Relaxed surfaces of BaKBi (Pnma)

Miller indices refer to the conventional cell with roughly a = 8.9 Å, b = 5.5 Å, c = 10.2 Å. A slab's termination, or an adsorbate's site, needn't be the most stable one. Unless it was free, the lattice is the bulk crystal's, which may come from another functional.

A (001) slab (4 Ba, 4 Bi and 4 K atoms), relaxed in r2SCAN+rVV10:
12
Lattice="5.2761 0 0 0 8.8897 0 0 0 24.9544" pbc="T T F"
Ba 1.319 4.423 8.15
Bi 3.957 2.486 8.794
K 3.957 7.834 8.835
K 1.319 1.167 10.53
Bi 1.319 6.569 10.978
Ba 3.957 4.185 11.872
Ba 3.957 8.63 13.083
Bi 1.319 2.124 13.976
K 1.319 5.611 14.425
K 3.957 3.389 16.119
Bi 3.957 6.93 16.16
Ba 1.319 8.868 16.804
